Relaxed structures from a DFT study of the asymmetric 46.8° grain boundary (1 -12 8)/(14 -3 2) (Σ19) in CsCl-type NiAl

They can include metastable forms and reference structures, such as a clean host or a free molecule. Learned potentials proposed many of the starting structures, and made any amorphous part.

A form of the boundary (154 Al and 154 Ni atoms), relaxed in r2SCAN:
308
Lattice="10.3254 0 0.0074 -3.9713 11.4825 0.0045 -1.6955 -5.0072 31.2481" pbc="T T T"
Ni 0 0 0
Al -1.984 7.161 0.071
Ni 0.018 2.856 0.18
Al -1.977 10.024 0.24
Ni 0.022 5.705 0.343
Al 1.999 1.396 0.439
Ni 0.008 8.567 0.527
Ni 3.99 -0.054 0.742
Al 1.998 4.255 0.654
Al 1.99 7.102 0.87
Ni 3.988 2.806 0.966
Al 1.987 9.978 1.106
Ni 3.985 5.662 1.22
Al 5.958 1.361 1.35
Ni 3.952 8.509 1.444
Al 5.954 4.215 1.552
Ni 7.939 -0.111 1.676
Al 5.949 7.055 1.738
Ni 7.927 2.762 1.846
Al 5.951 9.907 1.893
Ni 7.955 5.61 2.002
Al -0.408 1.292 2.089
Ni -2.367 8.449 2.124
Ni 1.621 -0.17 2.311
Al -0.395 4.149 2.253
Al -0.383 6.981 2.409
Ni 1.59 2.681 2.507
Al -0.378 9.861 2.607
Ni 1.611 5.541 2.734
Al 3.597 1.248 2.816
Ni 1.597 8.397 2.932
Al 3.58 4.09 3.051
Ni 5.576 -0.219 3.217
Al 3.572 6.941 3.308
Ni 5.537 2.694 3.497
Al 3.54 9.797 3.548
Al 7.513 1.207 3.737
Ni 5.52 5.47 3.709
Ni 5.499 8.344 3.824
Al 7.539 4.076 3.919
Ni 9.491 -0.31 3.977
Al -2.789 6.932 4.052
Ni -0.828 2.627 4.175
Al -2.804 9.713 4.177
Al 1.172 1.094 4.371
Ni -0.785 5.434 4.356
Ni -0.755 8.268 4.412
Ni 3.208 -0.305 4.638
Al 1.187 3.967 4.568
Al 1.223 6.842 4.771
Ni 3.172 2.529 4.863
Al 1.207 9.667 5.042
Ni 3.184 5.315 5.145
Al 5.134 1.117 5.31
Ni 3.161 8.184 5.473
Ni 7.028 -0.332 5.68
Al 5.16 6.751 5.744
Ni 7.157 2.576 5.801
Al 5.177 3.944 5.831
Ni 7.223 5.463 5.9
Al 5.042 9.607 5.925
Al 9.06 1.081 6.001
Ni 0.667 -0.543 6.177
Ni -3.235 8.151 6.236
Ni 0.796 2.379 6.33
Al -1.222 9.553 6.338
Al -1.117 6.756 6.399
Al -1.176 3.916 6.479
Ni 0.868 5.33 6.532
Al 2.79 0.938 6.71
Ni 0.895 8.039 6.875
Al 2.707 3.699 6.996
Ni 4.664 -0.599 7.08
Al 2.852 6.558 7.292
Al 2.707 9.526 7.634
Al 6.511 1.104 7.708
Ni 8.531 -0.33 7.815
Ni 4.738 7.854 7.821
Ni 6.942 4.125 7.861
Al 0.318 0.8 8.123
Ni 2.114 -0.773 8.231
Ni 4.691 2.913 8.228
Al -3.96 9.532 8.3
Ni -1.645 2.227 8.365
Ni 0.617 3.663 8.366
Al -3.038 6.787 8.439
Al -0.613 8.48 8.61
Ni 2.376 1.773 8.877
Al 5.054 5.295 8.865
Al 0.836 6.09 8.866
Al -1.399 4.504 9.31
Ni 4.086 -0.838 9.475
Al 2.708 4.025 9.647
Ni 1.612 8.412 9.647
Ni 4.073 9.601 9.62
Al 6.681 2.871 9.808
Ni 3.202 6.466 9.78
Ni -2.435 8.938 9.985
Al 4.413 1.414 10.137
Ni 5.592 7.587 10.101
Al 8.394 0.555 10.187
Al 0.331 2.263 10.201
Ni -1.002 6.772 10.314
Al 1.952 -0.091 10.547
Ni 6.965 5.258 10.491
Al 6.055 -0.895 10.706
Ni 0.585 4.568 10.853
Ni 4.707 3.71 11.016
Al -0.388 -1.631 11.058
Al -0.359 9.064 11.213
Ni -1.711 2.877 11.284
Al 3.514 8.246 11.408
Ni 2.417 2.243 11.475
Al 1.2 6.791 11.606
Ni 6.382 1.376 11.703
Al -2.896 7.437 11.672
Al 5.023 5.983 11.862
Ni 4.037 -0.134 12.031
Ni -0.027 0.636 11.95
Al -1.345 5.2 12.148
Ni 7.936 -0.894 12.234
Al 2.714 4.511 12.327
Ni 1.586 -1.665 12.5
Al 6.662 3.706 12.529
Ni 1.576 9.017 12.68
Al 0.35 2.954 12.779
Al 4.363 2.161 12.939
Ni 5.473 8.219 12.886
Ni -0.829 7.486 13.025
Al 8.317 1.374 13.171
Al 2 0.624 13.318
Ni 3.102 6.746 13.301
Ni 0.734 5.247 13.531
Ni -3.294 5.933 13.498
Al 5.95 -0.181 13.554
Al -0.423 -0.949 13.766
Ni 4.684 4.458 13.835
Al 3.569 -1.7 13.935
Ni -1.667 3.675 14.043
Ni 2.366 2.892 14.213
Al 3.53 9.018 14.162
Al -2.828 8.23 14.342
Ni 6.319 2.113 14.435
Al 1.131 7.469 14.543
Ni -0.002 1.355 14.617
Ni 3.966 0.578 14.8
Al 5.082 6.702 14.762
Al -1.246 5.934 14.921
Ni 7.918 -0.196 15.019
Al 2.691 5.164 15.141
Ni 1.587 -0.96 15.191
Al 6.676 4.391 15.342
Ni 5.521 -1.72 15.456
Al 0.357 3.647 15.51
Ni -0.837 -2.494 15.626
Al 4.302 2.828 15.75
Ni -0.862 8.195 15.804
Al -2.017 2.084 15.918
Al 1.968 1.311 16.119
Ni 3.072 7.435 16.069
Ni -3.259 6.672 16.241
Al 5.904 0.541 16.339
Al -0.423 -0.226 16.498
Ni 0.692 5.897 16.46
Ni 4.661 5.12 16.643
Al 3.528 -0.994 16.717
Ni -1.66 4.363 16.825
Al 7.486 -1.755 16.918
Ni 2.292 3.583 17.047
Al 1.129 -2.542 17.098
Ni 6.325 2.8 17.217
Al 1.089 8.175 17.325
Ni -0.025 2.017 17.425
Al 5.082 7.424 17.494
Ni 3.925 1.228 17.729
Al -1.291 6.656 17.706
Ni 7.953 0.542 17.762
Al 2.658 5.851 17.942
Ni 1.557 -0.27 17.959
Al -3.658 5.101 18.089
Ni 5.487 -1.011 18.235
Al 0.296 4.314 18.321
Ni -0.814 -1.744 18.374
Al 4.308 3.522 18.481
Ni 3.083 -2.542 18.58
Al -2.004 2.769 18.731
Ni 3.073 8.141 18.76
Al 1.945 1.964 18.933
Ni -3.278 7.369 19.026
Al 6.003 1.276 19.112
Ni 0.622 6.609 19.229
Ni 4.686 5.839 19.31
Al -0.364 0.492 19.398
Al 7.555 -0.962 19.588
Ni -1.723 5.1 19.557
Al 3.459 -0.316 19.654
Ni 2.242 4.232 19.785
Al 1.145 -1.771 19.852
Al 5.018 -2.589 20.047
Ni 6.369 3.598 19.976
Ni -0.048 2.766 20.244
Al 5.046 8.106 20.202
Ni 4.073 1.907 20.407
Al -1.396 7.37 20.554
Al 2.707 6.566 20.713
Ni -2.306 1.218 20.769
Ni 5.66 -0.296 20.946
Al 4.327 4.212 21.059
Al 0.246 5.061 21.123
Al -3.735 5.92 21.073
Ni -0.934 -1.112 21.159
Ni 7.094 -2.463 21.275
Ni 1.457 0.009 21.48
Al -2.023 3.604 21.452
Ni 0.586 -3.126 21.64
Ni 3.047 -1.937 21.613
Al 1.951 2.45 21.613
Ni 0.572 7.313 21.785
Al 6.057 1.971 21.95
Al 3.822 0.385 22.394
Al -0.396 1.181 22.395
Ni 2.282 4.702 22.383
Al 5.272 -2.005 22.65
Al 7.697 -0.311 22.821
Ni 4.042 2.812 22.894
Ni 6.303 4.248 22.895
Al 8.619 -3.057 22.96
Ni -0.032 3.562 23.032
Ni 2.544 7.249 23.029
Al 4.34 5.675 23.137
Ni -0.08 -1.378 23.439
Ni -2.284 2.35 23.399
Ni -3.872 6.805 23.445
Al 1.952 -3.05 23.626
Al -1.852 5.372 23.552
Al 1.806 -0.082 23.968
Ni -0.005 7.075 24.18
Al 1.952 2.777 24.264
Ni 3.763 -1.564 24.385
Al 1.869 5.537 24.55
Ni 3.791 1.146 24.728
Al 5.834 2.559 24.781
Al 5.881 -3.078 24.922
Al 5.776 -0.281 24.861
Ni 3.862 4.096 24.93
Ni 7.893 -1.675 25.024
Ni 3.992 7.019 25.083
Al -0.383 -3.132 25.335
Al -4.402 5.395 25.259
Ni -2.564 1.013 25.36
Al -0.518 2.532 25.429
Al -0.501 -0.276 25.516
Ni -2.498 3.899 25.459
Ni -2.369 6.807 25.58
Ni 1.498 -1.709 25.787
Al -0.475 5.358 25.95
Ni 1.475 1.16 26.115
Al 3.452 -3.191 26.217
Ni 1.486 3.947 26.397
Al 3.436 -0.367 26.489
Ni 1.45 6.78 26.622
Al 3.471 2.508 26.692
Ni 5.413 -1.793 26.848
Ni 5.444 1.041 26.904
Al 3.487 5.381 26.889
Al 7.463 -3.238 27.083
Ni 5.487 3.848 27.085
Al 7.448 -0.457 27.208
Al -2.881 2.399 27.341
Ni -4.832 6.786 27.283
Ni -0.84 -1.868 27.436
Al -2.855 5.268 27.523
Ni -0.862 1.005 27.551
Al 1.118 -3.322 27.712
Ni -0.878 3.782 27.763
Al 1.087 -0.466 27.952
Ni -0.917 6.694 28.043
Al 1.079 2.385 28.209
Ni 3.062 -1.922 28.328
Al 1.062 5.227 28.444
Ni 3.047 0.934 28.526
Al 5.037 -3.386 28.653
Ni 3.068 3.794 28.753
Al 5.041 -0.506 28.851
Ni 3.038 6.645 28.949
Al 5.054 2.326 29.006
Ni 7.025 -1.974 29.136
Al 5.066 5.183 29.171
Ni -3.297 0.865 29.258
Al -1.293 -3.432 29.367
Ni -3.268 3.713 29.414
Al -1.291 -0.58 29.522
Ni -3.281 6.587 29.584
Al -1.296 2.261 29.708
Ni 0.707 -2.034 29.816
Al -1.299 5.114 29.91
Ni 0.673 0.813 30.04
Al 2.671 -3.502 30.154
Ni 0.671 3.669 30.294
Al 2.669 -0.627 30.39
Ni 0.668 6.529 30.518
Al 2.661 2.22 30.606
Ni 4.651 -2.091 30.733
Al 2.66 5.079 30.821
Ni 4.637 0.77 30.917
Al 6.636 -3.548 31.02
Ni 4.641 3.619 31.08
Al 6.642 -0.686 31.189

A form of the boundary (150 Al and 150 Ni atoms), relaxed in r2SCAN:
300
Lattice="10.3254 0 0.0115 -3.9713 11.4825 -0.0005 -2.189 -1.3257 30.543" pbc="T T T"
Al 3.173 7.168 0.101
Ni 5.159 2.856 0.229
Al 3.18 10.029 0.261
Ni 5.151 5.697 0.427
Al 7.143 1.397 0.499
Ni 5.164 8.557 0.604
Al 7.144 4.257 0.71
Ni 5.194 11.432 0.785
Al 7.155 7.082 0.902
Ni 9.13 2.801 0.97
Al -3.162 9.974 1.094
Ni -1.161 5.652 1.172
Al 0.814 1.357 1.268
Al 0.818 4.189 1.438
Ni -1.184 8.523 1.373
Ni -1.175 11.391 1.621
Al 0.801 7.068 1.681
Ni 2.783 2.758 1.857
Al 0.79 9.96 1.89
Ni 2.791 5.556 2.007
Al 4.778 1.283 2.134
Ni 2.755 8.503 2.141
Al 4.782 4.156 2.325
Ni 2.823 11.314 2.372
Al 4.769 7.002 2.48
Ni 6.751 2.71 2.622
Al 4.774 9.837 2.635
Al 8.747 1.222 2.844
Ni 6.762 5.502 2.861
Ni 6.752 8.367 2.915
Al -1.565 4.092 3.033
Ni -3.532 11.311 3.141
Al -1.556 6.938 3.205
Ni 0.415 2.629 3.327
Ni 0.492 5.347 3.5
Al -1.581 9.831 3.484
Al 2.395 1.207 3.751
Ni 0.382 8.483 3.766
Al 2.412 6.928 3.941
Al 2.463 3.947 4.083
Ni 0.322 11.263 4.149
Ni 4.443 2.619 4.169
Al 2.351 9.812 4.254
Ni 4.417 5.516 4.373
Al 6.352 1.16 4.486
Ni 4.368 8.277 4.596
Ni 4.362 11.062 4.662
Ni 8.395 2.534 4.8
Al 6.419 6.834 4.876
Al 6.394 9.642 4.869
Al 6.372 3.974 4.988
Ni -1.925 5.392 5.056
Al 0.062 1.079 5.218
Al 0.033 6.755 5.34
Ni -1.892 8.193 5.283
Al 0.047 3.887 5.52
Ni -2.024 11.028 5.601
Ni 2.013 5.499 5.784
Ni 2.101 8.155 5.935
Al 3.863 1.251 6.153
Al -0.061 9.625 6.183
Ni 1.873 11.159 6.309
Ni 4.208 4.096 6.377
Al 7.965 0.885 6.608
Al 4.202 6.681 6.657
Ni 1.971 2.93 6.812
Al 3.725 9.568 6.824
Ni 5.784 10.745 6.768
Ni 6.029 2.271 6.939
Ni 8.343 3.639 6.927
Al -3.292 8.407 7.154
Ni -0.239 1.612 7.496
Al -1.628 6.016 7.472
Al 0.918 7.258 7.632
Al 6.32 4.536 7.846
Al 2.453 5.068 7.995
Ni -2.576 10.571 8.053
Ni 1.405 9.586 8.168
Al 0.067 3.769 8.3
Al 4.057 2.873 8.41
Ni -1.115 8.295 8.383
Ni 5.25 8.928 8.541
Al 5.746 0.542 8.742
Al 1.801 1.353 8.724
Ni 3.045 7.523 8.674
Al 8.054 2.216 8.793
Ni 6.824 6.761 8.939
Al -0.711 -0.177 9.136
Ni 4.499 5.293 9.17
Al -0.582 10.542 9.308
Ni 0.429 5.87 9.364
Ni -1.996 4.534 9.463
Al 3.309 9.796 9.644
Ni 2.046 3.582 9.805
Al -3.035 9.019 9.845
Ni 6.018 2.875 9.868
Al 0.909 8.227 10.077
Ni -0.225 2.044 10.157
Ni 3.74 1.344 10.287
Al 4.864 7.431 10.294
Al -1.525 6.759 10.395
Ni 7.664 0.581 10.554
Al 2.511 5.935 10.614
Ni 1.366 -0.202 10.664
Al 6.406 5.165 10.787
Ni 1.331 10.57 10.809
Al 0.061 4.331 11.08
Ni 5.282 9.752 11.117
Al 4.083 3.649 11.165
Ni -1.076 9.011 11.316
Al 8.044 2.877 11.404
Ni 2.89 8.206 11.546
Al 1.733 2.047 11.629
Ni -3.476 7.449 11.719
Al 5.683 1.33 11.779
Ni 0.486 6.665 11.908
Al -0.662 0.526 11.996
Ni 4.464 5.891 12.148
Al 3.319 -0.216 12.175
Ni -1.921 5.155 12.262
Al 3.281 10.493 12.401
Ni 2.114 4.351 12.498
Al -3.057 9.73 12.594
Ni 6.054 3.61 12.683
Al 0.907 8.976 12.78
Ni -0.278 2.789 12.905
Al 4.875 8.185 13.015
Ni 3.713 2.061 13.075
Al -1.486 7.424 13.191
Ni 7.662 1.291 13.267
Al 2.483 6.641 13.4
Ni 1.321 0.504 13.487
Al 6.459 5.883 13.599
Ni 5.274 -0.238 13.681
Al 0.101 5.099 13.778
Ni 5.279 10.459 13.866
Al 4.084 4.329 14.005
Ni -1.078 9.712 14.071
Al -2.272 3.572 14.169
Ni 2.885 8.93 14.275
Al 1.718 2.793 14.383
Ni -3.459 8.163 14.49
Al 5.678 2.034 14.58
Ni 0.5 7.391 14.643
Al -0.677 1.251 14.78
Ni 4.475 6.62 14.895
Al 3.299 0.5 14.979
Ni -1.879 5.849 15.072
Al 7.263 -0.271 15.167
Ni 2.1 5.084 15.273
Al -3.098 10.428 15.387
Ni 6.044 4.307 15.482
Al 0.866 9.656 15.575
Ni -0.31 3.537 15.659
Al 4.842 8.906 15.774
Ni 3.665 2.766 15.911
Al -1.513 8.123 15.974
Ni 7.624 1.994 16.064
Al 2.447 7.363 16.171
Ni 1.281 1.227 16.279
Al 6.437 6.584 16.385
Ni 5.243 0.445 16.483
Al 0.081 5.828 16.549
Ni -1.114 -0.302 16.688
Al 4.064 5.058 16.776
Ni -1.109 10.395 16.873
Al -2.294 4.274 16.955
Ni 2.844 9.653 17.067
Al 1.682 3.516 17.154
Ni -3.497 8.865 17.287
Al 5.651 2.733 17.363
Al -0.71 1.972 17.539
Ni 0.452 8.096 17.479
Ni 4.443 7.368 17.649
Al 3.258 1.181 17.774
Ni -1.889 6.547 17.871
Al 7.222 0.427 17.96
Ni 2.051 5.806 18.056
Al 0.884 -0.336 18.153
Ni 6.086 5.002 18.292
Ni -0.299 4.266 18.406
Al 0.846 10.372 18.379
Ni 3.679 3.492 18.646
Al 4.827 9.63 18.558
Ni 7.641 2.707 18.835
Al -1.518 8.827 18.775
Al 2.432 8.11 18.925
Ni 1.275 1.95 19.008
Ni 5.242 1.146 19.238
Al -3.879 7.28 19.15
Ni -1.117 0.405 19.437
Al 0.082 6.507 19.389
Al 4.105 5.826 19.474
Ni 2.834 -0.413 19.745
Al -2.241 4.992 19.767
Al 1.655 4.222 19.94
Ni 2.799 10.359 19.89
Ni -3.499 9.575 20
Al 5.69 3.398 20.159
Al -0.698 2.726 20.26
Ni 0.425 8.813 20.267
Ni 4.39 8.113 20.397
Al 3.257 1.93 20.477
Al 7.2 1.138 20.709
Ni 2.119 6.575 20.749
Ni -1.853 7.282 20.686
Al 0.856 0.361 20.91
Ni 6.161 5.623 21.091
Al 4.747 -0.385 21.246
Ni 3.736 4.287 21.19
Ni -0.334 4.864 21.384
Al 4.876 10.334 21.418
Ni -2.658 3.396 21.615
Al -3.888 7.94 21.761
Al 2.364 8.804 21.83
Al -1.581 9.615 21.812
Ni 1.12 2.634 21.88
Ni -1.085 1.229 22.013
Al 0.108 7.284 22.144
Ni 5.28 1.862 22.171
Al 4.098 6.388 22.254
Ni 2.76 0.57 22.386
Ni 6.742 -0.415 22.501
Al 1.712 5.089 22.559
Al -2.155 5.621 22.708
Al 3.247 2.899 22.922
Al 5.793 4.141 23.082
Ni 4.404 8.544 23.058
Al 7.457 1.75 23.4
Ni -4.178 6.518 23.627
Ni -1.864 7.886 23.615
Al 0.44 0.589 23.73
Ni 2.194 7.226 23.742
Ni -1.619 -0.588 23.786
Al -0.037 3.476 23.897
Al -3.8 9.272 23.946
Ni 2.292 -1.002 24.245
Ni -0.043 6.061 24.177
Al 4.226 0.532 24.371
Al 0.302 8.906 24.401
Ni 2.064 2.002 24.619
Ni 2.152 4.657 24.77
Ni 6.189 -0.871 24.953
Al 4.118 6.27 25.034
Al 4.133 3.402 25.214
Ni 6.057 1.964 25.271
Al 4.104 9.078 25.336
Ni 6.09 4.765 25.498
Al -2.207 6.183 25.566
Al -2.229 0.515 25.685
Al -2.254 3.323 25.678
Ni -4.23 7.623 25.754
Ni -0.197 -0.906 25.892
Ni -0.203 1.88 25.958
Al -2.187 8.997 26.068
Ni -0.251 4.64 26.181
Al 1.814 0.345 26.3
Ni 3.844 -1.106 26.405
Ni -0.277 7.538 26.385
Al 1.702 6.21 26.471
Al 1.753 3.228 26.613
Ni 3.783 1.674 26.788
Al 1.77 8.95 26.803
Al 5.746 0.326 27.07
Ni 3.673 4.809 27.054
Ni 3.75 7.528 27.227
Al 5.721 3.219 27.349
Ni 7.698 -1.154 27.413
Al 5.73 6.065 27.521
Ni -2.586 1.789 27.639
Ni -2.597 4.655 27.693
Al -4.581 8.934 27.71
Al -0.609 0.32 27.919
Ni -2.586 7.447 27.932
Al -0.604 3.154 28.074
Ni 1.342 -1.158 28.182
Al -0.617 6.001 28.229
Ni 1.41 1.654 28.413
Al -0.612 8.874 28.42
Ni 1.374 4.601 28.547
Al 3.375 0.196 28.664
Ni 1.382 7.399 28.697
Ni 5.34 -1.234 28.933
Al 3.364 3.088 28.873
Al 3.347 5.968 29.116
Ni 5.349 1.633 29.181
Al 3.351 8.799 29.286
Ni 5.326 4.505 29.382
Al 7.327 0.183 29.46
Ni -4.965 7.355 29.584
Al -2.989 3.074 29.652
Ni -1.029 -1.275 29.769
Al -2.979 5.9 29.844
Ni -0.999 1.599 29.95
Ni -0.986 4.459 30.127
Al -2.978 8.76 30.055
Al 0.985 0.128 30.293
Ni -0.994 7.301 30.325
Ni 2.974 -1.326 30.543
Al 0.992 2.988 30.453
